Relaxed surfaces of AlSb (F-43m)

Miller indices refer to the conventional cell with roughly a = 6.1 Å. A slab's termination, or an adsorbate's site, needn't be the most stable one. Unless it was free, the lattice is the bulk crystal's, which may come from another functional.

A (210) slab (22 Al and 22 Sb atoms), relaxed in r2SCAN+rVV10:
44
Lattice="6.0858 0 0 0 13.6084 0 0 0 29.2492" pbc="T T F"
Sb 5.206 2.744 7.182
Sb 4.634 11.536 8.022
Al 5.831 0.331 8.236
Sb 1.239 4.574 8.3
Al 1.785 7.353 8.435
Al 0.043 9.435 9.021
Al 3.247 2.891 9.07
Sb 4.338 7.431 9.587
Sb 1.833 0.708 9.776
Al 3.289 12.126 10.296
Al 5.992 5.45 10.478
Sb 1.562 10.221 11.106
Sb 4.587 3.399 11.301
Al 0.161 1.356 11.829
Al 3.084 8.178 11.821
Sb 1.513 6.155 12.52
Sb 4.637 12.934 12.477
Al 0.066 10.909 13.202
Al 3.041 4.113 13.315
Sb 4.606 8.845 13.884
Sb 1.577 2.024 13.977
Al 3.173 0 14.625
Al 0.029 6.804 14.625
Sb 1.577 11.584 15.273
Sb 4.606 4.764 15.365
Al 3.041 9.495 15.934
Al 0.066 2.7 16.047
Sb 1.513 7.453 16.729
Sb 4.637 0.674 16.772
Al 3.084 5.43 17.428
Al 0.161 12.252 17.42
Sb 4.587 10.209 17.948
Sb 1.562 3.388 18.143
Al 5.992 8.158 18.772
Al 3.289 1.482 18.954
Sb 1.833 12.901 19.473
Sb 4.338 6.177 19.662
Al 0.043 4.174 20.229
Al 3.247 10.717 20.179
Al 1.785 6.255 20.814
Sb 1.239 9.034 20.949
Al 5.831 13.278 21.013
Sb 4.634 2.072 21.227
Sb 5.206 10.864 22.067
